Relaxed structures from a DFT study of a regular O atom near the interface of amorphous HfO2 on amorphous In2O3

They can include metastable forms and reference structures, such as a clean host or a free molecule. Learned potentials proposed many of the starting structures, and made any amorphous part.

A reaction's end (HHf40In52O158, charge +1), relaxed in HSE06:
251
Lattice="11 0 0 0 11 0 0 0 26.2338" pbc="T T T"
O 10.855 9.483 0.027
Hf 7.708 8.111 0.238
O 9.509 7.121 0.261
O 5.802 9.461 0.264
O 0.019 4.544 0.393
Hf 5.545 5.51 0.358
O 3.858 6.471 0.537
In 9.844 0.243 0.639
O 1.048 0.831 0.586
In 1.794 5.689 0.589
O 7.742 0.845 0.758
O 2.72 3.663 1.013
O 2.76 9.682 1.121
In 5.735 0.343 1.399
In 0.763 2.908 1.445
In 4.279 8.307 1.421
O 3.788 1.269 1.617
O 6.47 7.148 1.622
O 8.641 9.287 1.697
O 9.901 1.97 1.924
In 10.713 8.316 1.925
In 7.943 2.865 2.059
O 5.574 4.619 2.127
O 1.477 7.209 2.085
In 2.107 0.151 2.466
O 6.117 2.024 2.629
In 4.202 3.075 2.707
O 0.994 4.726 2.906
O 8.305 4.758 2.913
O 0.214 10.146 3.068
O 5.64 10.207 3.235
O 1.351 1.945 3.305
In 6.587 5.906 3.44
O 4.189 7.584 3.39
In 7.474 9.221 3.37
In 10.155 5.321 3.628
In 2.347 6.456 3.798
O 10.065 7.428 3.766
In 10.275 1.475 3.957
O 8.243 2.068 4.124
O 3.489 4.516 4.171
O 7.203 7.565 4.46
O 2.654 10.578 4.524
In 6.334 0.981 4.577
O 4.362 2.023 4.657
In 1.586 3.607 4.662
O 10.445 3.434 4.82
In 4.19 9.068 4.874
O 7.887 10.483 4.945
In 0.772 9.589 5.036
O 2.215 8.053 5.298
O 6.422 5.004 5.411
In 8.298 3.569 5.606
O 1.29 5.588 5.567
In 8.968 7.504 5.647
O 10.69 0.469 5.697
O 9.216 5.476 5.661
In 4.792 3.737 5.816
In 3.2 0.887 6.141
O 5.064 10.69 6.166
O 6.682 2.38 6.25
O 1.82 2.541 6.429
O 10.342 8.903 6.46
O 4.613 7.929 6.643
In 8.978 10.546 6.672
In 10.77 4.936 6.981
In 2.614 6.74 6.992
In 6.01 6.351 7.143
O 4.172 5.223 7.216
O 7.581 7.859 7.164
In 0.33 1.582 7.535
O 4.204 2.363 7.465
O 9.639 3.124 7.461
O 1.879 10.915 7.63
In 5.988 1.379 7.903
In 5.699 9.35 7.878
O 1.553 5.017 8.139
O 7.389 10.763 8.073
O 10.049 6.42 8.282
O 10.112 0.111 8.393
In 2.961 3.623 8.546
O 1.652 7.697 8.548
O 7.271 5.144 8.604
In 0.39 9.313 8.58
O 4.701 10.966 9.019
In 8.264 7.176 9.063
O 5.954 7.675 9.101
O 1.504 2.176 9.368
In 8.716 3.519 9.367
In 2.667 0.367 9.613
O 6.612 2.372 9.629
In 0.657 6.086 9.675
O 9.578 8.862 9.676
O 10.444 4.39 10.047
In 8.616 10.799 9.994
O 4.05 4.217 10.159
In 6.039 4.468 10.175
O 1.382 9.978 10.433
O 9.325 1.808 10.63
O 6.684 10.009 10.839
In 5.588 0.807 10.883
In 0.369 2.895 11.097
O 7.94 7.305 11.158
In 5.688 8 11.154
O 3.616 1.139 11.342
O 7.827 4.249 11.312
O 3.589 7.432 11.263
O 0.478 7.148 11.428
O 1.689 4.708 11.575
O 5.745 5.897 11.712
In 9.706 8.268 11.781
In 2.008 8.592 11.84
In 3.664 5.417 11.936
O 9.042 10.275 12.06
In 8.287 2.576 12.429
O 6.751 1.172 12.51
O 0.971 1.595 12.734
In 7.681 5.874 12.705
O 10.246 3.673 12.888
In 0.232 5.503 12.927
In 3.048 2.237 13.034
O 4.441 3.708 13.108
O 5.826 8.684 13.175
In 7.204 10.244 13.215
In 10.509 0.012 13.293
O 0.196 9.06 13.273
O 9.517 6.794 13.372
O 3.102 9.085 13.537
O 9.277 1.561 14.012
O 7.198 3.474 14.166
O 3.987 6.085 14.16
O 1.607 3.92 14.263
O 6.748 6.013 14.546
O 3.641 1.021 14.601
Hf 0.127 2.658 14.607
O 0.79 6.437 14.717
Hf 4.511 8.1 14.689
O 8.716 9.26 14.697
Hf 5.408 4.335 14.775
In 2.241 10.44 14.806
O 0.508 0.552 15.127
Hf 10.439 8.026 15.081
O 6.892 0.352 15.154
Hf 2.436 5.501 15.51
Hf 7.94 2.213 15.601
O 9.692 3.639 15.652
O 1.181 8.843 15.704
O 6.142 8.413 15.836
O 3.608 3.865 15.945
O 3.841 9.767 16.069
Hf 4.922 0.637 16.18
O 5.902 2.606 16.255
O 9.251 6.552 16.252
O 3.336 7.193 16.311
Hf 7.161 6.85 16.403
Hf 8.077 10.078 16.481
O 9.134 0.837 16.588
O 0.889 2.432 16.644
O 5.716 5.373 16.669
O 10.057 9.416 16.915
Hf 9.4 4.761 17.269
Hf 2.275 8.536 17.338
Hf 0.069 0.744 17.39
O 1.77 5.075 17.382
O 8.04 3.257 17.451
O 6.227 10.721 17.474
O 3.66 1.17 17.636
Hf 2.582 3.127 17.642
O 7.824 8.382 17.758
O 1.541 10.417 17.881
Hf 6.238 3.998 17.958
O 7.657 5.639 18.208
O 0.693 7.5 18.155
O 4.403 3.455 18.571
O 10.608 4.501 18.788
Hf 9.916 8.624 18.793
O 8.466 10.38 18.828
O 10.082 1.564 19.026
O 1.511 1.655 19.027
Hf 6.551 9.714 19.126
O 3.219 8.992 19.174
Hf 2.927 0.089 19.334
Hf 1.224 5.827 19.374
O 5.852 7.883 19.442
O 2.099 3.898 19.632
O 3.243 6.12 19.694
O 9.095 7.18 19.904
O 6.169 4.514 20.025
O 4.962 10.818 19.978
Hf 0.181 2.96 20.126
Hf 7.184 6.419 20.185
O 10.522 9.885 20.229
Hf 8.972 0.579 20.426
H 2.523 2.12 20.425
Hf 4.134 3.947 20.496
Hf 4.045 7.644 20.545
O 7.248 1.78 20.601
O 0.555 7.399 20.68
O 3.403 1.914 20.788
O 7.213 10.226 21.063
O 0.27 4.904 21.195
O 1.975 10.732 21.209
O 9.58 2.474 21.339
O 8.416 5.137 21.301
O 5.482 6.579 21.5
Hf 5.773 0.728 21.629
Hf 0.864 9.09 21.737
Hf 7.431 3.489 21.819
Hf 9.912 6.517 21.85
O 1.055 2.462 22.005
O 5.339 2.839 21.992
O 3.147 4.725 22.045
O 7.795 7.577 21.997
O 2.806 8.062 22.062
O 9.339 0.09 22.369
O 10.02 8.502 22.639
O 4.266 0.024 22.741
Hf 2.455 1.072 22.862
Hf 8.065 9.513 22.895
Hf 1.288 4.432 23.049
O 6.412 4.732 23.197
O 0.649 6.442 23.226
Hf 10.212 1.768 23.288
Hf 6.48 6.766 23.38
O 6.789 0.272 23.498
O 8.159 2.697 23.474
O 6.139 8.806 23.61
Hf 4.399 4.386 23.666
O 0.802 0.581 23.835
O 1.149 9.018 23.827
O 2.981 2.809 23.856
O 9.217 6.257 23.901
O 10.704 3.641 24.003
O 4.553 6.417 23.981
Hf 2.61 7.294 24.027
O 2.484 5.213 24.535
Hf 5.014 10.277 24.543
Hf 10.468 7.854 24.697
O 8.565 8.972 24.802
O 3.134 0.421 24.894
O 3.508 8.913 24.91
O 9.359 1.101 25.027
Hf 7.45 1.77 25.139
In 9.418 4.762 25.365
O 6.878 6.532 25.412
O 4.979 3.877 25.542
O 5.503 1.104 25.577
O 1.269 7.359 25.617
Hf 1.765 10.085 25.576
In 3.554 2.224 25.913
O 7.888 3.556 26.179

A reaction's end (HHf40In52O158, charge +1), relaxed in HSE06:
251
Lattice="11 0 0 0 11 0 0 0 26.2338" pbc="T T T"
O 10.871 9.46 0.043
Hf 7.732 8.094 0.246
O 0.045 4.485 0.311
Hf 5.563 5.48 0.349
O 9.533 7.144 0.301
O 5.828 9.456 0.286
O 3.873 6.434 0.547
O 1.058 0.78 0.597
In 1.798 5.662 0.591
In 9.82 0.186 0.699
O 7.707 0.849 0.778
O 2.718 3.642 1.006
O 2.807 9.632 1.181
In 5.714 0.33 1.43
In 0.756 2.882 1.444
In 4.344 8.258 1.449
O 3.772 1.255 1.626
O 6.469 7.149 1.634
O 8.65 9.322 1.703
O 9.894 1.942 1.926
In 10.714 8.28 1.94
In 7.931 2.858 2.065
O 5.585 4.601 2.125
O 1.479 7.169 2.092
In 2.111 0.133 2.49
O 6.102 2.014 2.65
In 4.196 3.068 2.707
O 0.958 4.681 2.872
O 8.295 4.747 2.931
O 0.226 10.112 3.069
O 1.339 1.925 3.312
O 5.63 10.18 3.252
In 6.575 5.905 3.449
O 4.213 7.545 3.421
In 7.484 9.222 3.38
In 10.149 5.308 3.644
In 2.356 6.444 3.807
O 10.061 7.413 3.776
In 10.264 1.475 3.97
O 8.234 2.064 4.126
O 3.473 4.511 4.159
O 7.215 7.563 4.463
O 2.658 10.565 4.537
In 6.324 0.977 4.593
O 4.345 2.025 4.661
In 1.573 3.598 4.656
O 10.436 3.427 4.825
In 4.199 9.06 4.881
O 7.888 10.488 4.949
In 0.774 9.58 5.048
O 2.218 8.042 5.301
O 6.409 5.008 5.413
O 1.27 5.579 5.549
In 8.288 3.568 5.606
O 10.69 0.458 5.697
O 9.209 5.467 5.677
In 8.969 7.494 5.663
In 4.781 3.738 5.817
In 3.195 0.885 6.148
O 6.668 2.387 6.249
O 5.07 10.701 6.168
O 1.811 2.539 6.428
O 10.343 8.896 6.465
O 4.616 7.938 6.653
In 8.978 10.538 6.678
In 10.761 4.929 7
In 2.605 6.737 6.996
O 4.163 5.227 7.21
In 6.005 6.352 7.152
O 7.58 7.864 7.172
In 0.326 1.578 7.537
O 4.196 2.365 7.468
O 9.626 3.11 7.451
O 1.878 10.912 7.628
In 5.981 1.378 7.9
In 5.706 9.348 7.889
O 1.556 5.025 8.129
O 7.389 10.768 8.072
O 10.057 6.435 8.284
O 10.114 0.106 8.394
In 2.955 3.624 8.55
O 7.265 5.146 8.598
O 1.657 7.697 8.557
In 0.384 9.303 8.593
O 4.699 10.964 9.014
In 8.265 7.172 9.07
O 5.95 7.669 9.107
O 1.505 2.175 9.366
In 8.701 3.504 9.357
In 2.664 0.363 9.609
O 6.609 2.377 9.622
In 0.667 6.08 9.689
O 9.57 8.864 9.681
O 10.446 4.372 9.991
In 8.616 10.8 9.995
O 4.047 4.225 10.158
In 6.036 4.478 10.176
O 1.377 9.983 10.436
O 9.32 1.806 10.625
O 6.686 10.008 10.827
In 5.592 0.802 10.874
In 0.363 2.909 11.088
O 7.935 7.305 11.162
In 5.689 8.001 11.16
O 3.622 1.133 11.332
O 7.829 4.258 11.299
O 3.585 7.443 11.268
O 0.468 7.167 11.429
O 1.67 4.747 11.534
O 5.741 5.897 11.72
In 9.697 8.274 11.791
In 3.654 5.428 11.933
In 2.003 8.601 11.85
O 9.041 10.283 12.06
In 8.281 2.584 12.416
O 6.748 1.177 12.501
O 0.98 1.619 12.729
In 7.682 5.872 12.712
O 10.24 3.692 12.858
In 0.232 5.521 12.935
In 3.065 2.224 13.022
O 4.421 3.723 13.103
O 5.824 8.7 13.173
In 7.205 10.255 13.22
In 10.508 0.025 13.292
O 0.198 9.076 13.28
O 9.512 6.802 13.375
O 3.103 9.107 13.54
O 9.279 1.58 13.996
O 7.188 3.493 14.144
O 1.579 3.981 14.242
O 3.989 6.108 14.155
O 3.648 1.033 14.605
Hf 0.128 2.683 14.588
O 6.747 6.03 14.55
O 0.791 6.483 14.712
Hf 4.507 8.12 14.692
O 8.726 9.289 14.691
Hf 5.397 4.357 14.771
In 2.244 10.456 14.818
O 6.89 0.371 15.145
O 0.509 0.572 15.118
Hf 10.449 8.058 15.093
Hf 2.43 5.539 15.505
Hf 7.934 2.231 15.583
O 9.68 3.666 15.619
O 1.189 8.873 15.723
O 6.144 8.437 15.832
O 3.597 3.895 15.922
O 3.849 9.789 16.078
Hf 4.93 0.647 16.189
O 5.9 2.63 16.244
O 9.24 6.575 16.246
O 3.331 7.225 16.309
Hf 7.151 6.873 16.408
Hf 8.086 10.102 16.475
O 9.131 0.859 16.568
O 0.885 2.468 16.605
O 5.709 5.393 16.666
O 10.059 9.438 16.921
Hf 9.39 4.781 17.235
Hf 0.077 0.767 17.367
O 8.038 3.277 17.428
O 1.749 5.097 17.359
Hf 2.286 8.572 17.368
O 6.253 10.741 17.475
O 3.662 1.202 17.628
Hf 2.579 3.15 17.619
O 7.837 8.401 17.746
O 1.534 10.446 17.888
Hf 6.243 4.021 17.952
O 0.681 7.529 18.147
O 7.647 5.651 18.217
O 4.409 3.481 18.535
O 10.596 4.511 18.75
Hf 9.924 8.642 18.805
O 8.485 10.386 18.843
O 10.037 1.581 18.988
O 1.476 1.686 18.958
Hf 6.575 9.7 19.118
O 3.212 9.061 19.192
Hf 1.228 5.854 19.349
Hf 2.926 0.18 19.365
O 5.86 7.865 19.413
O 2.126 3.914 19.598
O 3.176 6.257 19.615
O 9.063 7.208 19.911
O 4.985 10.786 19.919
Hf 0.174 2.969 20.013
O 6.165 4.466 20.058
Hf 7.166 6.404 20.203
O 10.521 9.909 20.259
Hf 8.999 0.563 20.447
Hf 4.151 3.753 20.492
Hf 4.042 7.687 20.521
O 7.287 1.796 20.692
O 0.52 7.423 20.665
O 3.642 1.772 20.778
O 7.186 10.231 21.073
H 2.184 2.449 21.202
O 0.278 4.913 21.161
O 1.978 10.736 21.236
O 8.438 5.112 21.292
O 9.78 2.36 21.384
O 5.487 6.619 21.502
Hf 5.674 0.768 21.554
O 1.382 2.517 21.778
Hf 9.913 6.529 21.833
Hf 0.867 9.089 21.756
Hf 7.418 3.509 21.881
O 3.204 4.689 21.992
O 7.811 7.551 22.027
O 5.381 2.862 22.12
O 2.805 8.068 22.063
O 9.309 0.05 22.404
O 10.029 8.491 22.663
O 4.31 10.909 22.757
Hf 2.544 0.969 22.898
Hf 8.036 9.512 22.904
Hf 1.331 4.487 22.989
O 6.45 4.76 23.233
O 0.698 6.459 23.19
Hf 10.148 1.677 23.368
Hf 6.455 6.784 23.387
O 8.199 2.727 23.528
O 6.794 0.281 23.562
Hf 4.426 4.356 23.646
O 6.147 8.804 23.64
O 0.803 0.638 23.733
O 3.046 2.748 23.838
O 10.815 3.556 23.895
O 9.295 6.213 23.921
O 1.17 9.038 23.854
O 4.55 6.403 23.973
Hf 2.634 7.293 24.021
O 2.505 5.193 24.494
Hf 5.044 10.255 24.582
Hf 10.478 7.845 24.71
O 8.575 8.947 24.81
O 3.117 0.36 24.902
O 3.543 8.87 24.954
O 9.322 1.041 25.078
Hf 7.407 1.733 25.156
In 9.447 4.641 25.277
O 6.883 6.537 25.418
O 4.992 3.858 25.532
O 5.465 1.097 25.611
O 1.294 7.348 25.62
Hf 1.805 9.997 25.668
In 3.542 2.203 25.908
O 7.895 3.539 26.182
